Relaxed structures: amorphous SiO2/HfO2 with an oxide layer of 75% Dy and 25% Ga

Each slab has the added oxide between SiO2 below and HfO2 above. Learned potentials melted, quenched and relaxed it. DFT then relaxed only its middle, for up to 12 steps.

A slab (Dy6Ga2Hf24O108Si24), relaxed in r2SCAN:
164
Lattice="10.5 0 0 0 10.5 0 0 0 29" pbc="T T F"
O 0.8 4.905 5.31
O 2.121 7.28 5.294
O 3.674 9.359 5.599
O 4.831 1.484 5.703
O 0.813 2.128 5.655
O 10.127 7.461 5.665
O 3.021 3.514 5.77
Si 0.868 6.426 5.877
O 6.137 9.443 5.934
Si 1.425 3.586 6.058
O 0.05 10.174 6.068
Si 4.831 10.38 6.177
Si 3.241 7.932 6.265
O 5.405 4.219 6.443
O 4.287 6.705 6.45
Si 4.372 2.923 6.459
Si 9.913 8.779 6.618
O 6.742 6.724 6.686
Si 0.687 0.964 6.805
O 8.355 8.876 6.848
Si 6.857 8.357 6.93
Si 5.452 5.758 7.057
O 2.126 0.716 7.548
O 1.055 6.288 7.496
O 1.073 3.748 7.633
O 2.691 8.242 7.783
O 4.603 10.493 7.77
O 10.264 1.556 8.029
O 4.023 2.496 8.002
O 0.096 8.623 8.081
Si 3.498 0.993 8.4
Si 1.317 7.613 8.386
O 6.269 8.581 8.416
O 5.309 5.519 8.663
Si 0.381 2.865 8.788
O 7.532 0.771 9.077
O 9.329 3.243 9.287
O 6.759 3.297 9.452
Si 6.871 9.779 9.523
Si 8.024 2.271 9.704
Si 6.064 4.71 9.861
O 3.25 0.932 9.976
O 1.529 7.286 9.957
O 1.208 2.549 10.085
O 7.958 9.039 10.472
O 5.63 10.101 10.485
O 7.138 5.695 10.555
O 4.88 4.403 10.905
O 3.663 8.485 10.92
Si 2.249 1.727 10.957
O 8.316 1.942 11.274
Si 2.491 7.437 11.268
Si 4.823 9.37 11.695
O 2.936 2.983 11.758
O 2.885 5.905 11.783
O 10.08 9.496 11.8
Si 8.631 8.75 11.912
O 1.706 0.6 12.004
Si 3.725 4.497 11.99
Si 7.871 5.759 12.007
O 8.771 7.123 12.055
O 8.755 4.412 12.183
O 5.65 8.235 12.479
O 1.722 8.26 12.462
Si 8.433 2.861 12.637
Si 0.961 9.71 12.581
O 4.494 0.137 12.692
O 6.804 5.795 13.229
O 6.955 2.701 13.318
O 7.968 9.315 13.312
O 4.214 4.193 13.488
Dy 3.563 1.958 13.722
O 9.485 2.36 13.714
Dy 6.483 0.518 14.061
O 0.752 9.974 14.161
Hf 6.287 7.568 14.283
O 1.689 2.499 14.604
Dy 6.097 4.156 14.791
O 10.296 7.276 15.019
O 5.365 9.169 15.014
O 5.186 2.092 15.137
Ga 1.435 0.837 15.303
O 8.657 4.977 15.333
O 5.425 6.168 15.441
Ga 1.466 6.738 15.408
Dy 9.317 9.508 15.423
O 3.193 0.443 15.515
Dy 10.299 3.321 15.516
O 7.91 7.604 15.543
O 3.051 7.431 15.666
O 7.655 0.262 15.779
Si 9.035 6.455 15.835
O 1.155 5.119 16.13
O 10.446 0.89 16.302
Hf 3.924 9.224 16.441
O 4.392 4.013 16.984
Hf 4.242 1.888 17.054
Hf 4.26 6.007 17.136
O 5.004 0.071 17.419
O 9.505 6.558 17.402
O 2.187 1.967 17.575
O 5.014 7.92 17.601
O 9.911 3.792 17.661
O 9.404 9.313 17.668
O 2.069 9.41 17.709
O 6.308 2.416 17.767
Dy 7.168 0.342 17.886
Hf 0.577 5.466 18.158
O 2.479 6.44 18.178
Hf 0.392 0.308 18.273
O 8.989 1.232 18.636
O 5.469 5.726 18.72
O 4.238 2.013 19.148
Hf 5.641 3.664 19.207
Hf 9.157 8.023 19.282
Hf 2.152 8.165 19.35
Hf 9.385 2.957 19.401
Hf 2.408 2.767 19.464
O 7.677 6.819 19.503
O 0.377 6.942 19.513
Hf 5.891 7.691 19.465
O 7.302 9.321 19.639
O 0.673 1.672 19.7
O 7.575 3.865 19.849
O 0.682 4.218 19.795
O 0.5 9.433 19.846
O 3.754 4.281 19.933
O 3.993 8.78 19.888
O 2.243 2.914 21.503
O 5.74 2.916 21.505
O 9.242 2.91 21.507
O 2.242 8.162 21.519
O 5.741 8.163 21.52
O 9.241 8.159 21.518
O 2.243 0.188 21.707
O 5.745 0.188 21.709
O 9.243 0.183 21.712
O 2.242 5.44 21.704
O 5.747 5.44 21.709
O 9.245 5.438 21.705
Hf 0.493 4.326 21.989
Hf 3.993 4.328 21.989
Hf 7.495 4.326 21.993
Hf 0.494 9.574 22.003
Hf 3.993 9.575 22.003
Hf 7.492 9.573 22.005
Hf 2.244 1.664 23.089
Hf 5.744 1.664 23.09
Hf 9.244 1.659 23.091
Hf 2.244 6.907 23.099
Hf 5.745 6.909 23.1
Hf 9.245 6.906 23.099
O 0.494 0.516 23.521
O 3.994 0.517 23.519
O 7.494 0.515 23.524
O 0.496 2.954 23.46
O 3.99 2.956 23.46
O 7.489 2.953 23.462
O 0.493 5.76 23.52
O 3.993 5.761 23.518
O 7.499 5.76 23.523
O 0.493 8.201 23.474
O 3.992 8.201 23.474
O 7.489 8.2 23.476

A slab (Dy6Ga2Hf24O108Si24), relaxed in r2SCAN:
164
Lattice="10.5 0 0 0 10.5 0 0 0 29" pbc="T T F"
O 8.537 1.519 5.221
O 7.318 6.586 5.322
O 7.627 9.33 5.257
O 8.149 4.062 5.495
O 9.685 7.836 5.453
O 0.241 3.421 5.563
O 1.026 5.926 5.727
Si 9.214 2.897 5.88
O 5.529 4.662 5.867
Si 8.112 7.9 5.887
Si 7.677 0.293 5.951
O 2.837 4.144 6.115
Si 7.079 5.138 6.057
Si 0.442 7.311 6.305
O 6.146 0.677 6.385
Si 1.261 4.443 6.364
O 1.574 8.473 6.571
Si 4.309 4.074 6.793
O 4.557 2.524 7.105
O 8.451 0.153 7.369
O 9.367 2.627 7.477
O 7.882 7.853 7.508
O 7.405 5.312 7.649
Si 5.653 1.527 7.704
O 10.353 6.924 7.756
O 3.285 7.091 7.869
O 0.984 4.418 7.984
Si 2.449 8.462 7.955
Si 8.473 1.536 8.237
O 4.376 4.827 8.228
O 7.002 2.208 8.307
O 3.362 9.729 8.303
Si 7.291 6.694 8.497
O 5.745 7.101 8.645
Si 4.351 6.326 8.803
O 5.134 0.777 9.021
O 9.851 9.253 9.06
Si 0.05 7.785 9.159
O 1.583 8.218 9.294
Si 3.759 0.142 9.555
Si 0.666 4.212 9.55
O 2.619 1.264 9.685
O 8.835 1.124 9.788
O 9.601 4.596 9.825
O 0.595 2.665 9.966
O 7.812 6.514 9.985
O 3.904 6.405 10.331
Si 9.603 10.228 10.304
O 1.693 4.999 10.541
O 10.197 6.992 10.518
Si 9.066 5.84 10.749
Si 1.495 1.608 10.782
O 3.846 9.888 10.96
O 0.426 0.326 11.064
O 8.749 9.331 11.308
Si 2.86 5.793 11.394
O 6.301 3.807 11.617
O 6.282 10.222 11.607
Dy 8.158 2.749 11.71
O 8.693 5.117 12.124
O 1.966 2.044 12.208
O 3.784 4.683 12.21
Si 4.792 10.071 12.285
O 2.365 6.984 12.358
Si 7.64 9.85 12.393
Si 5.456 4.773 12.588
O 5.939 6.334 12.665
O 8.318 0.746 12.858
O 9.81 2.856 13.116
O 4.743 8.68 13.118
O 4.5 0.848 13.171
O 0.2 6.281 13.434
O 7.328 8.588 13.364
Dy 0.087 0.711 13.581
Si 5.942 7.7 13.61
Dy 3.558 2.638 13.707
Si 1.412 7.311 13.679
O 0.847 8.869 13.898
Hf 9.7 4.652 13.967
O 5.401 4.09 14.053
O 1.787 1.478 14.689
O 2.174 6.931 15.075
O 5.838 7.217 15.122
O 8.302 4.426 15.263
O 0.603 4.314 15.439
O 9.78 0.101 15.556
Dy 6.371 5.26 15.724
Ga 10.487 8.932 15.681
O 3.339 3.442 15.842
O 9.987 7.209 15.971
Hf 1.536 2.643 16.15
Ga 1.056 5.995 16.233
O 7.902 1.959 17.549
O 0.057 2.131 17.525
O 5.151 5.366 17.544
O 2.467 5.504 17.471
O 7.749 5.81 17.525
O 0.031 9.097 17.635
O 8.013 9.072 17.643
O 2.64 9.296 17.607
O 2.583 1.945 17.743
Dy 9.02 3.87 17.733
Dy 3.867 7.436 17.711
O 5.213 9.279 17.721
O 5.09 2.075 17.763
O 10.448 5.641 17.799
Hf 9.071 0.339 17.863
Hf 3.861 3.777 17.967
Hf 9.099 7.356 18.034
Hf 3.89 0.313 18.194
Hf 6.56 2.084 19.184
Hf 6.459 5.624 19.226
Hf 1.329 9.097 19.224
Hf 6.553 9.083 19.206
Hf 1.181 2.078 19.323
O 7.557 3.873 19.323
Hf 1.289 5.575 19.306
O 2.359 7.334 19.33
O 7.663 0.328 19.412
O 2.404 3.824 19.395
O 7.652 7.332 19.511
O 2.421 0.334 19.638
O 10.332 0.393 19.567
O 5.121 7.299 19.575
O 5.152 0.351 19.744
O 10.38 3.783 19.686
O 5.064 3.884 19.669
O 10.343 7.394 19.686
O 6.248 2.092 21.342
O 6.246 5.596 21.344
O 6.246 9.103 21.34
O 1.001 2.087 21.362
O 0.999 5.592 21.365
O 1 9.094 21.364
O 3.719 2.094 21.546
O 8.973 2.089 21.55
O 3.717 5.596 21.542
O 3.717 9.095 21.544
O 8.973 9.092 21.548
O 8.974 5.593 21.552
Hf 4.836 0.345 21.825
Hf 10.091 0.341 21.845
Hf 4.835 3.845 21.825
Hf 10.088 3.84 21.847
Hf 4.834 7.347 21.823
Hf 10.089 7.343 21.847
Hf 2.255 2.091 22.944
Hf 7.496 2.09 22.931
Hf 2.256 5.593 22.945
Hf 7.497 5.593 22.931
Hf 2.256 9.093 22.945
Hf 7.497 9.094 22.929
O 0.96 0.345 23.322
O 6.204 0.349 23.301
O 0.959 3.842 23.321
O 6.203 3.847 23.298
O 0.96 7.344 23.322
O 6.204 7.352 23.294
O 3.405 0.342 23.362
O 8.646 0.34 23.363
O 3.403 3.845 23.36
O 8.643 3.84 23.362
O 3.404 7.343 23.361
O 8.644 7.344 23.364

A slab (Dy6Ga2Hf24O108Si24), relaxed in r2SCAN:
164
Lattice="10.5 0 0 0 10.5 0 0 0 29" pbc="T T F"
O 0.289 7.352 5.256
O 8.168 8.371 5.255
O 7.539 0.433 5.415
O 5.524 9.154 5.386
O 8.546 5.795 5.464
O 2.95 8.216 5.461
O 7.878 3.098 5.79
Si 9.219 7.242 5.789
Si 7.068 9.426 5.856
O 3.415 0.221 6.117
Si 4.06 9.236 6.115
O 9.895 1.526 6.183
O 10.325 4.081 6.161
Si 1.636 7.568 6.182
Si 8.265 1.59 6.292
O 1.94 2.366 6.31
Si 8.732 4.411 6.283
Si 0.412 2.685 6.726
O 2.099 6.208 6.955
Si 2.875 1.327 7.16
O 9.375 7.399 7.406
O 1.203 8.597 7.372
O 7.112 9.356 7.488
O 4.313 8.902 7.667
O 4.19 2.051 7.806
O 8.316 4.594 7.827
O 7.849 1.303 7.87
O 9.588 9.929 8.12
Si 10.303 8.498 8.17
O 1.874 0.763 8.35
O 0.317 2.795 8.355
O 5.764 4.244 8.355
O 3.12 4.274 8.38
Si 2.657 5.803 8.43
Si 8.041 10.284 8.456
Si 4.426 3.384 8.709
O 3.954 6.67 8.886
Si 7.237 4.432 9.038
Si 4.471 8.179 9.095
Ga 9.344 2.476 9.364
O 1.509 5.944 9.558
O 6.002 8.222 9.554
O 10.435 7.987 9.7
Si 1.246 0.997 9.866
O 7.843 3.217 9.92
O 7.173 5.71 9.994
O 7.761 10.148 9.986
O 10.163 1.149 10.192
O 4.463 3.097 10.327
O 3.656 8.88 10.292
O 2.034 2.219 10.571
Si 0.75 6.911 10.599
Si 6.837 9.031 10.697
O 1.542 10.2 10.787
Si 3.295 2.716 11.421
O 7.75 7.846 11.369
Si 2.523 9.127 11.415
Si 7.074 6.36 11.464
O 10.346 5.991 11.572
O 1.755 7.695 11.6
O 5.945 9.803 11.714
O 5.571 6.461 12.035
O 2.768 4.093 12.194
O 7.972 5.479 12.525
O 3.844 1.743 12.57
Si 9.512 5.747 12.939
O 3.082 9.528 12.884
Dy 5.217 8.705 13.303
Dy 4.456 5.155 13.401
Ga 1.472 3.955 13.611
O 10.147 4.429 13.695
O 9.607 7.028 13.957
O 7.06 7.886 14.2
O 9.142 9.646 14.221
Hf 3.254 0.772 14.288
O 5.261 0.09 14.433
O 1.968 2.381 14.422
O 4.476 6.976 14.506
O 2.497 5.214 14.563
Si 8.594 8.147 14.599
O 9.684 1.724 15.219
O 7.152 2.744 15.349
O 5.144 4.395 15.33
Si 9.273 0.216 15.45
Dy 2.767 7.227 15.747
O 2.915 9.605 15.71
Hf 5.985 1.206 15.876
O 4.044 1.822 15.87
Hf 9.372 3.608 15.864
O 7.777 5.016 15.921
Dy 6.305 6.896 16.136
O 7.792 0.126 16.222
Dy 2.795 3.73 16.219
O 0.667 4.079 16.247
O 8.437 7.952 16.232
Si 6.445 3.997 16.277
O 10.225 9.937 16.516
O 4.541 7.915 16.882
O 2.803 5.679 17.432
O 6.092 2.779 17.519
O 5.965 5.166 17.54
O 5.542 0.071 17.593
Hf 3.73 9.55 17.599
O 2.247 0.571 17.876
O 9.092 3.691 17.946
Hf 8.192 9.347 17.857
O 2.009 8.259 18.085
O 7.021 7.688 18.305
Hf 0.632 9.762 18.279
O 9.248 0.572 18.575
O 9.698 8.314 18.712
Dy 9.327 6.117 18.983
Hf 5.881 4.213 19.232
Hf 2.633 6.506 19.19
Hf 5.781 1.219 19.289
Hf 9.333 2.334 19.392
O 4.292 2.68 19.367
O 4.182 8.083 19.441
Hf 2.418 1.673 19.547
O 0.803 2.766 19.491
O 7.061 9.921 19.706
O 7.265 2.569 19.774
O 0.799 5.757 19.752
O 4.119 0.162 19.899
O 4.262 5.359 19.912
O 7.482 5.366 19.94
Hf 5.992 8.036 19.926
O 0.942 0.105 20.02
O 2.392 1.386 21.547
O 5.888 1.383 21.546
O 9.391 1.381 21.545
O 2.384 6.634 21.541
O 5.891 6.631 21.543
O 9.393 6.631 21.543
O 2.389 4.108 21.736
O 5.891 4.106 21.737
O 9.39 4.103 21.733
O 2.391 9.36 21.738
O 5.89 9.356 21.735
O 9.391 9.355 21.734
Hf 0.639 5.225 22.025
Hf 4.14 5.223 22.025
Hf 7.642 5.223 22.026
Hf 0.641 10.476 22.028
Hf 4.141 10.476 22.029
Hf 7.641 10.473 22.028
Hf 2.39 2.64 23.13
Hf 5.89 2.638 23.128
Hf 9.39 2.639 23.128
Hf 2.389 7.888 23.126
Hf 5.89 7.888 23.125
Hf 9.39 7.888 23.126
O 0.64 1.348 23.501
O 4.141 1.349 23.502
O 7.64 1.347 23.497
O 0.64 6.597 23.499
O 4.136 6.598 23.492
O 7.642 6.597 23.495
O 0.638 3.79 23.555
O 4.139 3.79 23.555
O 7.642 3.789 23.555
O 0.639 9.039 23.555
O 4.141 9.038 23.555
O 7.639 9.038 23.554

A slab (Dy6Ga2Hf24O108Si24), relaxed in r2SCAN:
164
Lattice="10.5 0 0 0 10.5 0 0 0 29" pbc="T T F"
O 8.62 4.161 5.148
O 5.714 4.137 5.34
O 0.747 5.16 5.306
O 2.702 7.331 5.433
O 5.277 7.773 5.62
O 3.892 2.138 5.768
Si 7.195 4.681 5.818
O 7.341 6.293 5.757
O 3.81 9.864 5.945
Si 10.064 4.243 5.968
Si 2.022 5.938 6.023
O 3.202 4.806 6.056
Si 4.367 3.67 6.191
Si 3.845 8.242 6.188
O 0.061 2.708 6.317
O 7.486 8.92 6.406
Si 6.628 7.547 6.474
O 9.301 0.423 6.586
Si 3.911 0.792 6.726
Si 8.727 9.537 7.237
O 9.757 8.275 7.319
Si 9.943 1.676 7.441
O 7.202 4.192 7.356
O 9.688 4.899 7.419
O 1.394 6.51 7.405
O 2.667 0.768 7.736
O 5.21 1.019 7.722
O 4.679 3.568 7.78
O 3.847 7.892 7.792
O 6.277 7.185 8.04
Si 0.535 7.675 8.126
Si 8.517 4.153 8.276
O 8.979 2.593 8.392
O 1.433 8.998 8.37
O 0.371 0.977 8.572
Si 5.148 2.332 8.708
O 8.257 10.079 8.688
Si 1.675 0.043 8.773
Si 4.896 7.31 8.898
O 4.18 6.018 9.533
O 0.079 7.077 9.54
O 6.489 2.402 9.591
O 3.935 2.334 9.811
O 8.326 4.695 9.784
O 5.244 8.315 10.117
Si 8.397 9.805 10.325
O 2.016 0.07 10.358
O 9.886 10.285 10.754
O 7.369 0.369 11.043
O 1.936 5.885 11.009
Si 3.558 5.853 11.036
Si 0.74 6.98 11.005
O 8.312 8.307 10.958
Si 6.726 1.839 11.103
Si 3.99 2.884 11.341
Si 8.687 4.186 11.3
Si 0.813 10.005 11.403
O 10.137 3.629 11.542
O 4.22 4.455 11.504
O 1.256 8.443 11.486
O 7.622 2.981 11.844
Si 5.269 8.059 11.763
O 5.273 1.923 11.899
O 10.036 6.582 11.992
O 3.995 7.047 12.003
O 2.747 2.414 12.186
O 6.538 7.191 12.241
Si 8.184 7.159 12.23
O 8.085 5.351 12.327
Dy 3.415 0.251 12.499
O 5.066 9.427 12.506
O 1.119 0.297 12.735
Dy 0.717 2.695 13.206
O 8.659 7.588 13.751
Ga 10.215 6.223 13.89
Dy 7.29 3.995 14.133
O 0.743 4.739 14.174
O 9.325 2.895 14.436
O 3.393 0.668 14.477
O 5.122 3.888 14.529
O 0.646 7.605 14.622
O 6.949 1.847 14.943
O 10.12 0.22 15.128
O 9.034 5.378 15.393
Dy 4.85 1.872 15.514
O 1.334 2.471 15.47
O 6.582 5.78 15.621
O 3.37 6.545 15.552
Dy 9.501 8.745 15.623
Hf 8.682 1.467 15.782
Dy 1.814 0.385 15.998
Hf 4.67 5.207 16.032
Ga 1.764 7.154 16.001
Hf 0.185 3.947 16.074
Si 7.953 6.013 16.458
O 0.912 5.76 16.91
O 1.121 8.72 16.864
O 3.902 0.626 17.036
O 9.077 2.994 17.013
O 4.404 3.415 17.027
O 8.331 7.45 17.08
O 8.372 10.339 17.061
O 7.904 5.182 17.855
O 1.062 0.493 18.107
O 0.96 3.579 18.086
O 4.616 5.671 18.057
O 4.572 8.757 18.075
O 6.931 1.901 18.389
Hf 4.396 0.111 18.822
Hf 8.13 3.359 18.948
Hf 1.057 5.606 18.924
Hf 1.035 8.933 18.937
Hf 8.123 0.297 18.969
Hf 4.433 3.732 19.001
O 2.328 7.214 19.009
O 10.251 7.264 19.076
Hf 4.501 7.294 19.247
Hf 1.155 2.05 19.277
O 3.264 1.988 19.265
Hf 8.316 6.669 19.282
O 9.481 1.88 19.421
O 6.479 7.177 19.526
O 6.302 10.166 19.638
O 6.317 4.23 19.674
O 2.772 4.668 19.682
O 9.631 4.863 19.663
O 9.748 9.73 19.654
O 2.757 9.806 19.7
O 4.542 3.205 21.25
O 1.043 3.2 21.252
O 8.05 3.2 21.252
O 1.046 8.449 21.26
O 8.054 8.449 21.261
O 4.545 8.454 21.258
O 4.544 0.479 21.449
O 4.546 5.732 21.445
O 8.047 5.729 21.45
O 1.042 0.477 21.455
O 8.046 0.476 21.454
O 1.045 5.728 21.453
Hf 2.796 4.617 21.733
Hf 6.295 4.619 21.733
Hf 9.796 4.615 21.738
Hf 2.792 9.866 21.742
Hf 6.294 9.867 21.742
Hf 9.796 9.864 21.746
Hf 1.043 1.955 22.84
Hf 4.543 1.955 22.834
Hf 8.044 1.952 22.838
Hf 1.046 7.2 22.844
Hf 4.547 7.202 22.84
Hf 8.049 7.199 22.843
O 6.292 3.249 23.204
O 9.793 3.248 23.213
O 2.793 3.25 23.208
O 2.794 8.498 23.216
O 6.297 8.498 23.213
O 9.799 8.496 23.223
O 2.794 0.809 23.264
O 6.292 0.809 23.262
O 9.792 0.807 23.268
O 2.799 6.055 23.262
O 6.296 6.056 23.261
O 9.795 6.054 23.266

A slab (Dy6Ga2Hf24O108Si24), relaxed in r2SCAN:
164
Lattice="10.5 0 0 0 10.5 0 0 0 29" pbc="T T F"
O 6.755 5.609 5.291
O 3.919 6.022 5.282
O 9.316 6.219 5.299
O 10.026 8.776 5.298
O 8.464 3.611 5.466
O 1.366 6.71 5.464
O 8.96 0.891 5.68
Si 8.218 5.173 5.865
Si 10.4 7.28 5.866
O 2.693 2.35 5.978
O 5.055 3.831 6.032
Si 5.292 5.45 5.965
O 0.951 0.298 6.146
Si 9.948 10.167 6.148
Si 2.692 6.386 6.316
Si 8.991 2.382 6.385
Si 4.161 2.634 6.65
O 4.995 1.237 6.673
Si 1.38 1.749 6.744
O 0.071 2.704 6.657
O 3.12 7.67 7.21
O 5.401 6.365 7.332
O 5.299 9.043 7.284
O 2.547 5.173 7.409
O 8.339 5.241 7.484
O 10.437 7.407 7.496
O 9.418 9.768 7.646
O 8.08 2.36 7.739
Si 5.199 0.071 7.799
Si 4.609 7.704 7.867
O 3.86 3.095 8.172
O 1.715 1.569 8.307
O 6.625 0.3 8.506
Si 9.597 8.398 8.496
Si 3.162 4.442 8.737
O 3.906 0.121 8.777
O 8.208 7.57 8.765
Si 8.342 5.941 8.925
Si 7.341 1.662 9.079
Si 2.644 0.849 9.418
O 4.32 5.271 9.423
O 4.985 7.668 9.445
O 6.878 5.52 9.456
O 6.048 2.421 9.845
Si 5.519 6.18 9.927
O 10.364 8.493 9.88
O 2.142 4.31 9.991
O 1.796 10.205 10.139
O 8.447 1.362 10.217
O 9.323 5.605 10.155
O 3.342 1.772 10.529
Si 0.643 9.425 10.915
Si 4.853 2.336 10.981
Si 2.698 4.325 11.547
O 5.682 6.251 11.512
O 4.269 3.724 11.594
O 10.157 10.41 11.646
Si 8.7 0.688 11.732
Si 9.242 5.73 11.817
O 1.362 8.445 12.035
O 7.547 10.107 11.986
O 5.216 1.425 12.235
O 3.082 5.751 12.261
O 1.749 3.36 12.402
O 0.231 5.487 12.39
O 8.303 4.538 12.549
O 4.177 8.001 12.481
O 8.657 7.064 12.623
Dy 5.59 9.892 12.618
Si 4.54 6.369 12.65
O 3.23 10.246 12.723
O 8.96 1.722 12.913
Si 2.756 8.744 12.896
Dy 2.767 1.742 13.4
Dy 10.214 3.442 13.491
O 5.356 5.971 13.949
Dy 0.044 7.426 13.898
Hf 7.393 5.629 14.154
O 2.381 8.213 14.333
O 0.847 1.467 14.406
O 5.461 9.864 14.802
O 9.579 5.486 14.871
O 3.828 2.166 15.215
O 0.103 9.261 15.207
O 1.019 3.837 15.29
O 7.523 7.287 15.266
Hf 9.803 0.7 15.454
O 8.59 2.278 15.716
O 7.154 4.501 15.666
O 1.269 6.501 15.712
Ga 6.727 8.825 15.687
Si 0.351 5.182 15.835
Ga 4.572 0.627 15.884
Hf 1.934 8.848 16.218
O 8.008 10.065 16.158
O 2.898 0.06 16.412
Dy 2.125 2.491 16.741
Hf 7.185 2.932 17.053
O 0.287 1.05 17.181
O 3.359 7.719 17.231
O 5.68 1.12 17.322
O 0.22 4.99 17.438
O 2.84 4.522 17.536
O 6.124 8.425 17.453
O 5.614 4.336 17.596
Dy 7.013 6.1 17.61
O 0.809 8.066 17.691
Hf 2.054 6.278 17.949
Hf 7.225 10.234 18.079
O 8.157 4.175 18.224
O 8.158 1.514 18.351
O 3.233 2.402 18.708
O 8.797 6.631 18.767
Hf 4.33 4.275 19.038
Hf 4.568 8.041 19.012
O 8.818 9.633 18.974
Hf 10.027 1.011 19.097
O 3.538 9.754 19.14
Hf 4.475 0.986 19.242
Hf 9.755 4.754 19.182
Hf 10.085 8.127 19.212
O 3.444 6.293 19.368
O 0.223 2.893 19.508
O 5.96 6.477 19.505
O 0.714 6.282 19.641
O 6.008 9.905 19.635
O 5.656 2.747 19.684
O 0.655 9.928 19.691
O 4.665 1.09 21.272
O 9.915 1.095 21.27
O 4.669 4.591 21.272
O 9.919 4.596 21.271
O 4.671 8.096 21.275
O 9.922 8.088 21.273
O 1.94 1.09 21.466
O 7.19 1.091 21.469
O 1.944 4.591 21.468
O 7.194 4.592 21.466
O 1.949 8.09 21.466
O 7.196 8.089 21.468
Hf 0.826 2.841 21.753
Hf 6.076 2.841 21.756
Hf 0.828 6.341 21.756
Hf 6.08 6.34 21.757
Hf 0.829 9.839 21.753
Hf 6.077 9.839 21.757
Hf 3.411 1.089 22.855
Hf 8.661 1.091 22.854
Hf 3.412 4.588 22.856
Hf 8.663 4.591 22.856
Hf 3.415 8.089 22.858
Hf 8.665 8.089 22.856
O 4.703 2.84 23.225
O 9.953 2.843 23.222
O 4.706 6.338 23.226
O 9.957 6.34 23.228
O 4.706 9.841 23.23
O 9.955 9.843 23.221
O 2.262 2.838 23.282
O 7.513 2.842 23.283
O 2.265 6.341 23.286
O 7.516 6.34 23.285
O 2.264 9.838 23.282
O 7.515 9.839 23.283

A slab (Dy6Ga2Hf24O108Si24), relaxed in r2SCAN:
164
Lattice="10.5 0 0 0 10.5 0 0 0 29" pbc="T T F"
O 10.09 9.16 5.229
O 9.346 1.275 5.313
O 10.116 6.56 5.298
O 9.196 4.045 5.444
O 2.081 8.043 5.538
Si 0.441 7.893 5.81
O 7.469 5.895 5.979
Si 9.2 10.285 6.005
Si 9.087 5.543 6.09
O 4.703 9.292 6.128
O 7.614 9.796 6.101
Si 9.341 2.633 6.234
O 5.853 1.203 6.295
O 4.55 5.86 6.285
Si 3.198 8.731 6.61
Si 6.062 10.117 6.64
O 5.995 3.833 6.756
Si 6.083 5.442 6.752
O 0.166 2.857 7.136
Si 6.465 2.39 7.238
O 8.076 2.392 7.213
O 2.293 9.936 7.205
O 10.027 10.475 7.41
Si 3.392 6.002 7.486
O 0.282 7.858 7.452
O 1.754 5.787 7.553
O 9.614 5.577 7.666
O 3.493 7.612 7.763
Si 1.002 10.329 8.104
O 6.267 6.156 8.195
Si 0.398 6.431 8.262
O 6.15 9.936 8.257
O 3.85 4.76 8.456
O 1.461 1.271 8.685
Si 0.568 2.601 8.678
O 6.029 2.026 8.756
O 1.422 3.818 9.312
O 1.101 9.304 9.334
Si 6.344 0.565 9.423
O 9.71 2.436 9.599
Si 6.506 6.673 9.676
Si 2.84 4.552 9.805
O 0.107 6.653 9.826
O 8.02 7.24 9.89
O 5.532 7.888 10.079
O 7.788 0.689 10.247
O 2.568 6.005 10.404
O 5.358 0.052 10.636
O 6.308 5.384 10.638
Si 8.67 2.009 10.714
Si 9.249 6.628 10.748
O 3.531 3.442 10.786
Dy 1.706 8.083 10.877
O 7.407 2.984 11.116
O 8.891 5.083 11.077
Si 5.175 8.953 11.222
Si 7.405 4.562 11.472
O 3.689 8.764 11.771
O 0.723 9.786 11.935
O 2.673 1.272 12.119
O 9.614 7.458 12.053
O 9.418 1.948 12.172
Si 3.389 2.771 12.251
O 6.19 9.086 12.494
Si 1.679 0.197 12.77
Dy 6.234 0.786 12.852
O 4.875 2.505 12.939
O 7.162 4.816 13.041
O 5.097 6.618 13.214
O 2.664 3.652 13.363
O 8.403 0.131 13.609
Si 9.545 1.282 13.641
Dy 8.821 8.433 13.778
O 2.402 9.673 13.848
O 0.672 1.019 13.865
Si 6.335 5.919 13.903
Dy 4.403 8.456 14.151
O 5.013 0.072 14.453
O 7.346 6.991 14.654
Dy 4.131 3.644 14.934
O 0.094 8.652 14.927
O 9.391 2.01 15.12
O 5.768 5.167 15.235
Si 1.623 9.025 15.171
O 2.706 7.909 15.562
Ga 5.408 0.726 16.099
Hf 0.936 1.496 16.075
O 5.731 2.513 16.07
O 2.49 2.791 16.146
O 1.931 10.259 16.258
O 7.05 10.384 16.286
Ga 8.437 1.032 16.54
O 5.216 8.058 16.59
Hf 6.49 6.455 16.728
O 10 0.128 16.942
O 7.997 7.885 17.227
O 4.91 5.124 17.647
O 7.593 5.01 17.663
Dy 3.075 8.704 17.746
O 4.711 10.464 17.675
O 7.961 2.263 17.795
O 0.895 2.102 17.937
O 1.327 5.055 17.869
O 1.005 7.98 17.93
Hf 6.2 3.378 18.026
Hf 9.677 8.777 18.105
Hf 6.417 9.132 18.093
O 4.311 2.633 18.231
Hf 2.435 3.409 18.28
O 8.095 10.082 18.633
O 6.187 7.18 18.903
Hf 1.1 6.284 19.3
O 9.602 7.149 19.349
O 3.067 7.166 19.259
Hf 4.377 0.982 19.538
Hf 8.216 5.719 19.481
Hf 4.602 5.919 19.489
Hf 0.922 0.855 19.595
Hf 8.085 1.268 19.653
O 6.225 2.054 19.66
O 2.78 10.026 19.655
O 2.579 2.043 19.863
O 2.888 4.691 19.902
O 6.322 4.654 19.924
O 9.775 4.691 19.944
O 10.2 9.728 19.858
O 5.911 9.857 19.915
O 9.838 1.935 20.047
O 1.033 0.541 21.585
O 4.545 0.536 21.59
O 8.045 0.54 21.587
O 1.028 5.789 21.582
O 4.544 5.786 21.584
O 8.032 5.791 21.585
O 1.034 3.265 21.776
O 4.536 3.26 21.774
O 8.034 3.264 21.778
O 1.039 8.515 21.772
O 4.541 8.513 21.777
O 8.04 8.514 21.782
Hf 2.785 4.379 22.063
Hf 6.285 4.383 22.068
Hf 9.783 4.383 22.066
Hf 2.79 9.631 22.069
Hf 6.292 9.631 22.071
Hf 9.789 9.636 22.069
Hf 1.034 1.798 23.167
Hf 4.537 1.798 23.169
Hf 8.037 1.798 23.169
Hf 1.036 7.049 23.162
Hf 4.539 7.045 23.166
Hf 8.038 7.046 23.17
O 2.787 0.507 23.536
O 6.293 0.508 23.54
O 9.79 0.507 23.543
O 2.786 5.756 23.528
O 6.287 5.756 23.542
O 9.783 5.757 23.538
O 2.786 2.947 23.594
O 6.283 2.949 23.597
O 9.784 2.95 23.596
O 2.787 8.196 23.594
O 6.287 8.198 23.599
O 9.792 8.199 23.596
